Relaxed structures from a DFT study of these cases:
- Fe on Ga's site with added H near the interface of amorphous Al2O3 on amorphous InGaZnO4
- Fe on Ga's site near the interface of amorphous Al2O3 on amorphous InGaZnO4

They can include metastable forms and reference structures, such as a clean host or a free molecule. Learned potentials proposed many of the starting structures, and made any amorphous part.

A periodic cell (Al52FeGa19HIn20O158Zn20, charge -2, net moment 2 μB), relaxed in r2SCAN:
271
Lattice="11 0 0 0 11 0 0 0 25.6374" pbc="T T T"
O 7.584 9.48 0.192
O 0.295 9.91 0.206
Ga 8.3 3.757 0.301
In 2.565 3.944 0.478
O 5.711 7.177 0.64
Zn 6.968 0.253 0.686
Zn 3.565 0.537 0.682
In 9.42 9.085 1.04
Ga 5.688 5.289 1.071
O 8.959 5.335 1.08
In 3.577 7.511 1.07
O 1.388 7.713 1.115
O 5.83 3.218 1.153
In 10.946 6.139 1.181
O 3.833 5.386 1.275
O 3.075 2.204 1.624
O 9.088 2.664 1.58
Zn 10.991 2.88 1.632
O 3.345 9.792 1.56
O 0.4 0.956 1.714
Zn 1.467 9.638 1.833
O 0.937 4.46 2.158
O 5.798 0.28 2.312
O 8.784 10.61 2.417
O 9.637 7.542 2.523
Ga 5.79 2.111 2.561
O 6.385 5.531 2.847
Zn 8.437 5.815 2.958
Ga 10.36 0.293 3.07
O 4.287 7.683 3.074
Ga 2.829 2.025 3.424
Zn 8.856 2.871 3.493
O 0.389 9.719 3.477
In 4.264 9.866 3.47
O 1.037 6.708 3.671
O 7.171 2.067 3.775
O 4.585 2.668 3.877
Zn 4.986 4.685 3.986
Ga 1.322 4.863 3.96
Ga 10.724 7.974 3.972
O 2.877 0.339 4.087
In 7.373 10.915 4.111
O 9.362 4.545 4.235
O 1.605 2.994 4.343
Zn 2.86 7.106 4.264
In 6.024 7.308 4.288
O 6.026 9.375 4.424
O 10.095 1.463 4.457
O 3.191 5.177 4.542
O 7.928 6.869 4.976
Zn 1.595 10.198 5.03
O 2.942 8.828 5.103
Ga 5.671 2.411 5.515
O 6.173 4.203 5.513
O 8.757 10.05 5.453
Zn 0.092 2.969 5.655
O 10.645 8.118 5.772
O 6.56 0.882 5.905
O 0.834 4.913 5.873
In 8.275 4.956 5.957
O 5.042 6.818 6.112
In 2.766 4.056 6.385
In 9.755 0.547 6.464
O 4.098 2.326 6.577
In 8.642 8.22 6.576
O 0.809 10.745 6.718
Zn 0.276 6.525 6.751
In 3.854 8.294 6.922
O 9.669 2.644 6.991
Zn 2.677 0.946 7.133
O 1.446 2.534 7.161
O 4.125 10.421 7.249
Zn 5.634 5.418 7.396
O 9.394 6.289 7.378
O 1.728 7.661 7.606
In 6.342 10.813 7.64
O 7.393 4.446 7.793
O 7.03 8.801 7.8
Ga 0.799 9.278 7.881
O 3.982 4.514 8.008
O 8.41 0.42 8.114
In 8.048 2.554 8.491
O 6.048 1.877 8.623
Ga 4.394 2.729 8.554
O 10.116 9.063 8.656
In 0.237 3.022 8.82
Zn 8.52 5.511 9.013
O 4.183 8.35 9.018
O 3.287 1.2 9.132
Ga 3.864 10.272 9.143
O 5.902 6.128 9.28
O 1.994 9.774 9.267
O 10.912 1.108 9.58
O 9.409 3.792 9.626
Zn 2.298 7.611 9.584
In 6.263 8.17 9.678
O 5.667 10.415 9.758
O 1.709 3.887 9.976
In 9.306 10.902 9.96
O 8.309 7.021 10.229
Ga 9.953 7.899 10.152
Zn 1.544 0.391 10.261
O 4.57 3.448 10.371
Ga 4.661 5.335 10.368
O 0.492 6.992 10.419
Zn 6.073 1.231 10.555
O 8.024 1.497 10.583
O 3.154 6.367 10.757
Ga 2.912 3 11.146
O 9.489 9.331 11.312
H 0.873 10.123 11.463
In 1.304 5.364 11.56
O 2.186 1.435 11.731
In 9.16 2.86 11.673
Zn 7.497 6.264 11.938
O 5.908 8.563 11.919
O 5.437 6.019 12.028
O 3.406 9.27 12.021
O 10.954 3.703 12.157
Fe 4.279 7.572 12.153
O 5.206 1.226 12.264
O 8.118 4.533 12.407
O 2.852 4.192 12.52
Zn 4.904 10.361 12.575
Ga 1.714 9.533 12.689
O 10.104 1.181 12.819
Ga 0.927 1.442 13.061
Ga 9.649 8.895 13.099
O 8.234 7.669 13.274
O 0.449 8.308 13.362
Zn 4.257 5.03 13.464
O 3.316 7.044 13.519
O 0.616 5.636 13.625
Ga 5.882 2.109 13.693
Ga 6.621 8.406 13.748
O 7.742 2.226 13.847
Al 10.985 4.049 13.894
O 1.492 10.886 13.924
O 5.823 3.913 13.996
Al 7.732 4.081 14.068
O 6.257 10.176 14.086
O 0.997 2.695 14.369
Al 0.711 7.038 14.595
O 9.458 9.924 14.594
In 9.283 1.062 14.795
O 9.476 3.915 14.842
O 7.459 5.563 15.08
O 3.191 9.227 15.142
O 5.745 7.593 15.24
Al 3.624 7.53 15.312
O 5.3 1.458 15.376
O 4.12 5.7 15.467
O 10.24 7.239 15.552
Al 1.996 10.401 15.568
Al 6.178 10.938 15.673
O 1.966 6.776 15.759
O 3.058 3.401 15.883
Al 5.821 5.686 15.861
Al 8.698 6.47 16.006
Al 1.394 2.521 16.119
Al 9.852 8.961 16.051
O 7.819 0.312 16.231
Al 2.483 5.068 16.15
O 2.22 0.969 16.305
O 0.498 9.648 16.344
O 10.52 1.885 16.42
Al 4.588 2.758 16.432
O 0.701 4.271 16.428
O 8.22 8.202 16.38
Al 9.85 3.593 16.675
O 5.754 4.075 16.793
O 5.57 9.755 16.815
Al 6.533 8.205 16.934
O 8.086 2.817 17.221
O 8.938 5.16 17.208
O 3.982 7.67 17.329
O 6.624 6.377 17.404
Al 7.293 4.331 17.618
Al 7.904 1.167 17.774
Al 4.199 9.321 17.825
O 2.741 10.179 17.774
O 4.288 1.912 17.937
O 2.593 5.233 17.915
O 1.53 2.525 18.112
Al 0.998 9.584 18.062
Al 2.629 1.031 18.15
Al 2.759 6.902 18.36
O 10.281 3.485 18.535
Al 1.116 4.324 18.486
O 10.181 9.084 18.535
O 1.376 7.951 18.568
O 6.493 0.549 18.653
Al 10.886 1.791 18.712
O 6.777 8.505 18.717
O 9.32 0.815 18.761
O 0.834 0.18 18.86
O 0.095 5.754 18.855
Al 9.456 5.041 19.222
Al 7.209 6.79 19.151
O 7.473 4.725 19.338
Al 10.694 7.434 19.266
O 8.939 6.83 19.375
Al 5.111 1.506 19.478
O 4.576 9.347 19.631
Al 9.492 10.293 19.645
Al 6.394 9.972 19.779
O 3.332 0.886 19.915
O 3.461 6.77 19.979
O 1.834 4.265 20.304
O 5.952 6.387 20.35
O 0.429 1.891 20.497
O 5.986 2.797 20.451
O 8.002 10.18 20.509
Al 0.977 0.176 20.734
Al 4.857 7.768 20.748
Al 6.156 4.62 20.772
O 5.578 0.347 20.881
O 9.78 4.696 20.949
O 2.072 9.741 20.852
Al 3.76 10.454 20.949
Al 2.937 5.46 21.025
O 0.124 7.458 20.994
O 10.444 10.346 21.09
Al 1.304 3.023 21.445
O 6.219 8.768 21.468
O 4.369 4.561 21.606
Al 6.599 1.653 21.811
Al 0.075 5.768 21.807
Al 1.678 8.157 21.767
O 3.633 8.271 22.014
Al 7.601 9.615 22.133
O 8.264 2.334 22.239
O 1.847 6.275 22.159
O 7.188 4.85 22.291
Al 8.869 4.19 22.383
O 2.689 2.451 22.474
O 1.012 0.426 22.551
O 0.465 3.986 22.636
O 3.878 10.935 22.759
Al 4.139 3.366 22.895
Al 10.613 10.22 22.877
O 6.994 0.099 23.008
O 9.063 9.068 22.993
O 5.612 2.402 23.113
O 9.796 5.934 23.084
Al 2.479 0.858 23.302
O 0.764 8.826 23.267
O 5.027 6.427 23.58
Al 4.153 7.9 23.632
Al 6.58 5.751 23.7
Al 5.356 10.82 23.743
Al 9.285 7.452 23.76
Al 8.704 1.717 23.862
O 9.997 0.527 24.177
O 9.315 3.54 24.183
O 7.583 7.154 24.183
O 5.365 9.114 24.249
Al 0.099 3.945 24.322
O 4.052 3.473 24.661
O 2.832 8.033 24.753
O 2.164 0.554 24.965
Al 5.71 2.642 25.008
Al 1.048 8.378 25.005
O 6.693 4.596 25.079
O 5.201 0.811 25.215
O 7.503 1.952 25.166
O 0.985 5.16 25.207
O 10.266 7.658 25.224
Al 6.569 8.216 25.196
O 0.582 2.579 25.325
Al 0.452 0.744 25.488

A periodic cell (Al52FeGa19HIn20O158Zn20, charge -1, net moment 3 μB), relaxed in r2SCAN:
271
Lattice="11 0 0 0 11 0 0 0 25.6374" pbc="T T T"
O 7.593 9.478 0.23
O 0.285 9.911 0.248
Ga 8.297 3.739 0.32
In 2.575 3.941 0.494
Zn 6.907 0.237 0.648
Zn 3.57 0.52 0.673
O 5.723 7.181 0.658
Ga 5.702 5.293 1.086
O 8.978 5.315 1.09
In 3.59 7.508 1.075
O 1.397 7.707 1.12
In 9.424 9.081 1.083
O 5.864 3.215 1.176
In 10.957 6.132 1.16
O 3.845 5.383 1.301
O 3.093 2.191 1.619
O 9.076 2.646 1.612
Zn 10.979 2.874 1.648
O 3.361 9.774 1.561
O 0.406 0.955 1.755
Zn 1.488 9.627 1.843
O 0.935 4.451 2.164
O 5.767 0.27 2.273
O 9.675 7.511 2.539
O 8.84 10.543 2.546
Ga 5.817 2.08 2.566
O 6.412 5.537 2.868
Zn 8.466 5.778 2.961
Ga 10.414 0.281 3.142
O 4.346 7.684 3.082
Ga 2.871 2.001 3.417
In 4.335 9.865 3.446
Zn 8.864 2.819 3.529
O 0.44 9.694 3.502
O 1.103 6.689 3.682
O 7.178 2.001 3.806
O 4.621 2.649 3.885
Zn 5.026 4.666 4.001
Ga 1.357 4.839 3.955
Ga 10.78 7.939 3.973
O 2.932 0.317 4.086
In 7.485 10.901 4.241
O 1.641 2.962 4.333
O 9.342 4.509 4.252
Zn 2.925 7.088 4.273
In 6.085 7.317 4.297
O 6.097 9.389 4.418
O 10.096 1.425 4.54
O 3.223 5.149 4.542
O 7.97 6.882 5.019
Zn 1.661 10.165 5.022
O 3.013 8.808 5.114
Ga 5.716 2.373 5.526
O 6.206 4.17 5.524
Zn 0.104 2.883 5.643
O 8.813 10.068 5.652
O 10.703 8.071 5.767
O 0.838 4.848 5.851
O 6.668 0.902 6.006
In 8.278 4.96 5.967
O 5.085 6.78 6.098
In 2.78 3.992 6.346
O 4.124 2.279 6.558
In 9.829 0.493 6.735
Zn 0.32 6.466 6.731
In 8.736 8.199 6.679
O 0.887 10.696 6.718
In 3.93 8.265 6.926
Zn 2.723 0.887 7.106
O 1.471 2.485 7.15
O 9.709 2.602 7.072
O 4.207 10.38 7.252
Zn 5.64 5.382 7.407
O 9.442 6.217 7.373
O 1.807 7.572 7.571
In 6.433 10.793 7.72
O 7.414 4.434 7.808
O 7.034 8.754 7.808
Ga 0.852 9.176 7.817
O 3.975 4.476 7.977
O 8.448 0.4 8.368
In 8.042 2.555 8.544
Ga 4.381 2.702 8.54
O 10.15 8.899 8.479
O 6.038 1.876 8.639
In 0.246 3.019 8.792
Zn 8.541 5.513 9.02
O 4.215 8.305 9.028
O 3.299 1.149 9.093
Ga 3.9 10.22 9.133
O 2.021 9.708 9.215
O 5.897 6.092 9.29
O 10.935 1.045 9.423
O 9.447 3.821 9.649
Zn 2.294 7.562 9.568
In 6.284 8.143 9.688
O 5.679 10.403 9.79
O 1.659 3.898 9.997
Zn 1.587 0.382 10.125
Ga 9.949 7.941 10.081
O 8.304 7.043 10.206
In 9.346 0.188 10.403
O 4.525 3.431 10.366
Ga 4.644 5.319 10.372
O 0.465 6.997 10.412
Zn 5.999 1.266 10.566
O 7.918 1.711 10.663
O 3.123 6.328 10.76
Ga 2.874 3.015 11.162
O 9.458 9.333 11.275
H 0.866 10.091 11.348
O 2.148 1.419 11.637
In 1.246 5.359 11.589
In 9.136 3.044 11.708
Zn 7.455 6.348 11.939
O 5.898 8.534 11.924
O 5.4 6.009 12.032
O 3.392 9.264 11.978
Fe 4.249 7.561 12.135
O 5.146 1.223 12.275
O 10.984 3.632 12.29
O 8.09 4.648 12.446
O 10.022 1.058 12.527
O 2.804 4.173 12.562
Ga 1.681 9.52 12.601
Zn 4.856 10.357 12.592
Ga 0.831 1.422 12.901
Ga 9.635 8.907 13.077
O 8.214 7.71 13.281
O 0.42 8.314 13.318
Zn 4.237 5.021 13.465
O 3.275 7.061 13.502
O 0.549 5.653 13.6
Ga 5.874 2.101 13.678
O 7.745 2.235 13.775
Ga 6.595 8.428 13.761
O 1.438 10.874 13.823
O 5.813 3.903 13.991
Al 0.047 4.045 14.09
Al 7.695 4.107 14.079
O 6.229 10.197 14.082
O 0.841 2.474 14.354
Al 0.677 7.058 14.567
O 9.459 9.98 14.555
In 9.281 1.108 14.748
O 9.403 3.852 14.84
O 7.431 5.589 15.089
O 3.172 9.251 15.123
O 5.717 7.61 15.242
Al 3.585 7.547 15.296
O 5.298 1.48 15.37
O 4.088 5.71 15.446
O 10.209 7.28 15.525
Al 1.95 10.42 15.472
O 1.933 6.794 15.73
Al 6.163 10.957 15.676
O 3.029 3.395 15.817
Al 5.788 5.724 15.866
O 0.645 4.272 16.046
Al 8.672 6.511 16.002
Al 9.832 9.004 16.024
Al 1.38 2.493 16.07
Al 2.425 5.064 16.087
O 7.81 0.355 16.205
O 2.205 0.949 16.28
O 0.484 9.672 16.31
Al 4.569 2.786 16.406
O 8.197 8.251 16.357
O 10.486 1.885 16.479
Al 9.798 3.601 16.661
O 5.726 4.111 16.79
O 5.552 9.769 16.814
Al 6.522 8.232 16.938
O 8.064 2.857 17.238
O 8.939 5.194 17.195
O 3.948 7.67 17.314
O 6.621 6.402 17.404
Al 7.27 4.379 17.613
Al 7.885 1.194 17.761
Al 4.177 9.321 17.819
O 2.738 10.196 17.803
O 4.269 1.944 17.916
O 2.489 5.222 17.858
O 1.521 2.58 18.037
Al 0.995 9.609 18.029
Al 2.619 1.044 18.123
Al 2.719 6.891 18.333
O 10.315 3.538 18.492
O 1.357 7.969 18.543
O 10.177 9.118 18.523
O 6.474 0.572 18.636
Al 10.864 1.803 18.626
Al 1.14 4.31 18.649
O 6.764 8.525 18.717
O 0.825 0.215 18.82
O 9.294 0.845 18.759
O 0.117 5.766 18.911
Al 9.452 5.074 19.214
Al 7.206 6.814 19.158
O 7.474 4.764 19.335
Al 10.694 7.469 19.266
O 8.943 6.861 19.353
Al 5.1 1.542 19.461
O 4.562 9.36 19.63
Al 9.477 10.321 19.635
Al 6.378 9.997 19.773
O 3.315 0.931 19.9
O 3.444 6.752 19.948
O 1.877 4.242 20.346
O 0.436 1.931 20.437
O 5.984 2.826 20.445
O 5.945 6.409 20.355
O 7.989 10.194 20.5
Al 0.968 0.212 20.7
Al 4.837 7.786 20.734
Al 6.157 4.644 20.784
O 5.561 0.377 20.868
O 9.769 4.719 20.941
O 2.067 9.773 20.852
Al 3.75 10.499 20.923
O 0.11 7.502 21
Al 2.944 5.483 21.056
O 10.438 10.38 21.075
Al 1.294 2.998 21.478
O 6.196 8.793 21.47
O 4.375 4.588 21.635
Al 6.596 1.676 21.805
Al 0.05 5.8 21.801
Al 1.668 8.185 21.77
O 3.61 8.235 22.013
Al 7.594 9.625 22.123
O 8.268 2.347 22.244
O 1.815 6.282 22.155
O 7.194 4.864 22.3
Al 8.879 4.199 22.39
O 0.997 0.489 22.522
O 2.692 2.466 22.508
O 0.423 3.969 22.637
O 3.865 10.934 22.745
Al 4.144 3.383 22.914
Al 10.61 10.252 22.863
O 6.987 0.111 22.997
O 9.06 9.084 22.985
O 5.617 2.421 23.116
O 9.788 5.952 23.087
Al 2.469 0.856 23.303
O 0.769 8.871 23.276
O 5.032 6.435 23.617
Al 4.153 7.905 23.635
Al 6.587 5.759 23.715
Al 5.348 10.823 23.719
Al 9.283 7.473 23.764
Al 8.705 1.722 23.865
O 10 0.53 24.185
O 9.312 3.541 24.206
O 7.587 7.166 24.196
Al 0.1 3.925 24.333
O 5.368 9.124 24.255
O 4.065 3.485 24.683
O 2.833 8.043 24.76
O 2.15 0.529 24.965
Al 5.717 2.652 25.014
Al 1.05 8.397 25.012
O 6.699 4.601 25.096
O 5.19 0.817 25.193
O 7.502 1.946 25.172
O 1 5.143 25.206
O 10.269 7.669 25.232
Al 6.571 8.223 25.206
O 0.579 2.568 25.351
Al 0.447 0.738 25.514

A periodic cell (Al52FeGa19HIn20O158Zn20, charge -1, net moment 5 μB), relaxed in r2SCAN:
271
Lattice="11 0 0 0 11 0 0 0 25.6374" pbc="T T T"
O 7.595 9.476 0.234
Ga 8.299 3.736 0.321
O 0.288 9.911 0.255
In 2.577 3.938 0.495
Zn 6.913 0.236 0.652
Zn 3.573 0.517 0.673
O 5.726 7.181 0.668
Ga 5.704 5.291 1.086
O 8.977 5.313 1.094
In 3.587 7.501 1.083
O 1.396 7.704 1.128
In 9.426 9.08 1.088
O 5.867 3.213 1.179
In 10.956 6.13 1.161
O 3.848 5.377 1.307
O 3.096 2.189 1.617
O 9.077 2.643 1.613
O 3.364 9.772 1.562
Zn 10.979 2.874 1.652
O 0.41 0.956 1.76
Zn 1.492 9.625 1.848
O 0.932 4.452 2.17
O 5.775 0.268 2.279
O 9.676 7.509 2.545
O 8.84 10.544 2.546
Ga 5.816 2.078 2.568
O 6.409 5.53 2.87
Zn 8.465 5.776 2.963
Ga 10.414 0.278 3.143
O 4.332 7.678 3.088
Ga 2.867 1.996 3.414
In 4.336 9.858 3.447
Zn 8.863 2.812 3.528
O 0.44 9.691 3.505
O 1.107 6.688 3.704
O 7.171 2.007 3.818
O 4.615 2.644 3.886
Zn 5.011 4.661 3.991
Ga 1.351 4.834 3.961
Ga 10.783 7.939 3.979
O 2.934 0.312 4.079
O 9.336 4.503 4.25
In 7.483 10.9 4.242
O 1.636 2.951 4.333
Zn 2.931 7.082 4.308
In 6.082 7.312 4.285
O 6.101 9.381 4.41
O 10.088 1.421 4.54
O 3.213 5.135 4.55
O 7.96 6.869 5.023
Zn 1.668 10.165 5.018
O 3.02 8.812 5.133
Ga 5.709 2.363 5.524
O 6.182 4.17 5.529
Zn 0.103 2.86 5.645
O 8.809 10.059 5.649
O 10.693 8.066 5.776
O 0.825 4.826 5.855
O 6.655 0.889 6.01
In 8.279 4.944 5.967
O 5.054 6.776 6.069
In 2.771 3.969 6.347
O 4.116 2.254 6.561
In 9.817 0.481 6.743
Zn 0.299 6.446 6.722
In 8.717 8.19 6.676
O 0.875 10.691 6.705
In 3.941 8.26 6.949
Zn 2.712 0.857 7.127
O 9.706 2.589 7.076
O 1.468 2.467 7.158
Zn 5.629 5.346 7.337
O 4.202 10.359 7.295
O 9.425 6.206 7.374
O 1.795 7.552 7.55
In 6.411 10.784 7.731
O 7.413 4.392 7.796
O 7.01 8.744 7.796
Ga 0.829 9.159 7.783
O 3.972 4.453 7.978
O 8.437 0.381 8.374
Ga 4.372 2.667 8.534
O 10.133 8.879 8.467
O 6.03 1.847 8.649
In 8.037 2.531 8.555
In 0.232 3.015 8.79
Zn 8.507 5.496 9.013
O 3.288 1.121 9.106
O 4.195 8.286 9.07
O 5.888 6.103 9.178
O 1.981 9.69 9.193
Ga 3.878 10.191 9.191
O 10.917 1.044 9.416
Zn 2.227 7.544 9.525
O 9.437 3.816 9.661
In 6.291 8.128 9.69
O 5.682 10.372 9.81
O 1.647 3.908 9.988
Zn 1.571 0.375 10.12
Ga 9.927 7.933 10.072
O 8.283 7.033 10.197
O 4.515 3.41 10.344
Ga 4.679 5.287 10.282
In 9.342 0.181 10.413
O 0.443 6.979 10.405
Zn 5.994 1.241 10.58
O 7.911 1.701 10.668
O 3.124 6.325 10.713
Ga 2.873 3.033 11.165
O 9.431 9.317 11.271
H 0.765 10.154 11.332
O 2.124 1.446 11.623
In 1.199 5.329 11.577
In 9.128 3.033 11.721
O 3.315 9.383 11.812
O 5.47 5.931 11.888
Zn 7.445 6.325 11.941
Fe 4.124 7.549 11.927
O 5.855 8.531 11.99
O 5.136 1.209 12.283
O 10.992 3.605 12.305
O 10.008 1.063 12.531
O 2.821 4.224 12.54
O 8.148 4.659 12.477
Ga 1.641 9.594 12.55
Zn 4.847 10.325 12.584
Ga 0.814 1.47 12.892
Ga 9.625 8.894 13.078
O 8.204 7.704 13.283
O 0.435 8.33 13.29
Zn 4.298 5.079 13.412
O 3.46 7.107 13.518
O 0.536 5.664 13.584
Ga 5.869 2.103 13.676
O 7.743 2.237 13.782
Ga 6.584 8.432 13.774
O 1.424 10.905 13.812
O 5.821 3.911 13.975
Al 0.05 4.058 14.112
Al 7.701 4.108 14.09
O 6.223 10.206 14.096
O 0.856 2.491 14.364
Al 0.677 7.074 14.549
O 9.461 9.978 14.552
In 9.278 1.107 14.756
O 9.407 3.849 14.855
O 7.434 5.589 15.104
O 3.181 9.271 15.111
Al 3.614 7.565 15.3
O 5.739 7.62 15.276
O 5.304 1.494 15.377
O 4.103 5.714 15.462
O 10.213 7.288 15.51
Al 1.952 10.433 15.453
O 1.949 6.803 15.687
Al 6.163 10.967 15.683
O 3.035 3.402 15.826
Al 5.794 5.735 15.887
O 0.652 4.288 16.043
Al 8.681 6.515 16.003
Al 9.84 9.01 16.025
Al 1.391 2.503 16.077
Al 2.444 5.079 16.077
O 7.814 0.36 16.213
O 2.208 0.952 16.282
O 0.493 9.677 16.305
Al 4.576 2.797 16.413
O 8.215 8.252 16.375
O 10.493 1.891 16.486
Al 9.802 3.604 16.671
O 5.737 4.115 16.8
O 5.562 9.78 16.829
Al 6.537 8.242 16.949
O 8.072 2.865 17.248
O 8.949 5.203 17.203
O 3.947 7.684 17.316
O 6.629 6.407 17.423
Al 7.279 4.389 17.623
Al 7.891 1.202 17.768
Al 4.186 9.33 17.828
O 2.747 10.204 17.815
O 4.275 1.95 17.921
O 2.489 5.239 17.852
O 1.529 2.588 18.039
Al 1.005 9.618 18.025
Al 2.626 1.049 18.125
Al 2.726 6.901 18.34
O 10.325 3.545 18.497
O 1.362 7.976 18.542
O 10.185 9.125 18.524
O 6.482 0.581 18.646
Al 10.872 1.808 18.628
Al 1.148 4.32 18.648
O 6.774 8.533 18.729
O 0.832 0.221 18.822
O 9.301 0.852 18.765
O 0.125 5.774 18.92
Al 9.461 5.081 19.22
Al 7.215 6.822 19.169
O 7.484 4.769 19.346
Al 10.702 7.478 19.271
O 8.952 6.868 19.365
Al 5.105 1.55 19.466
O 4.571 9.366 19.64
Al 9.484 10.326 19.638
Al 6.385 10.005 19.78
O 3.321 0.939 19.906
O 3.452 6.758 19.952
O 1.888 4.247 20.346
O 0.443 1.935 20.44
O 5.954 6.416 20.365
O 5.988 2.833 20.451
O 7.997 10.202 20.507
Al 0.975 0.215 20.702
Al 4.845 7.793 20.742
Al 6.165 4.65 20.789
O 5.567 0.384 20.875
O 9.777 4.722 20.947
O 2.076 9.777 20.859
Al 3.757 10.508 20.927
O 0.119 7.508 21.005
Al 2.951 5.488 21.06
O 10.445 10.382 21.078
Al 1.302 3.003 21.478
O 6.202 8.799 21.481
O 4.382 4.594 21.641
Al 6.601 1.681 21.809
Al 0.057 5.805 21.805
Al 1.676 8.19 21.776
O 3.615 8.234 22.021
Al 7.603 9.63 22.129
O 8.273 2.349 22.247
O 1.821 6.284 22.16
O 7.201 4.867 22.306
Al 8.885 4.2 22.394
O 1.002 0.492 22.526
O 2.698 2.469 22.51
O 0.432 3.971 22.641
O 3.871 10.936 22.75
Al 4.149 3.386 22.917
Al 10.617 10.254 22.865
O 6.995 0.115 23.005
O 9.067 9.086 22.99
O 5.623 2.424 23.12
O 9.795 5.955 23.092
Al 2.474 0.859 23.306
O 0.776 8.874 23.283
O 5.037 6.436 23.63
Al 4.155 7.904 23.643
Al 6.593 5.76 23.72
Al 5.354 10.822 23.723
Al 9.287 7.475 23.768
Al 8.707 1.719 23.867
O 10.005 0.531 24.189
O 9.316 3.541 24.209
O 7.592 7.167 24.203
Al 0.104 3.925 24.335
O 5.37 9.125 24.263
O 4.069 3.485 24.686
O 2.835 8.039 24.768
O 2.153 0.529 24.967
Al 5.72 2.65 25.017
Al 1.053 8.397 25.018
O 6.702 4.601 25.101
O 5.195 0.817 25.197
O 7.506 1.947 25.175
O 1.002 5.142 25.211
O 10.272 7.67 25.236
Al 6.572 8.221 25.213
O 0.583 2.569 25.356
Al 0.451 0.738 25.518
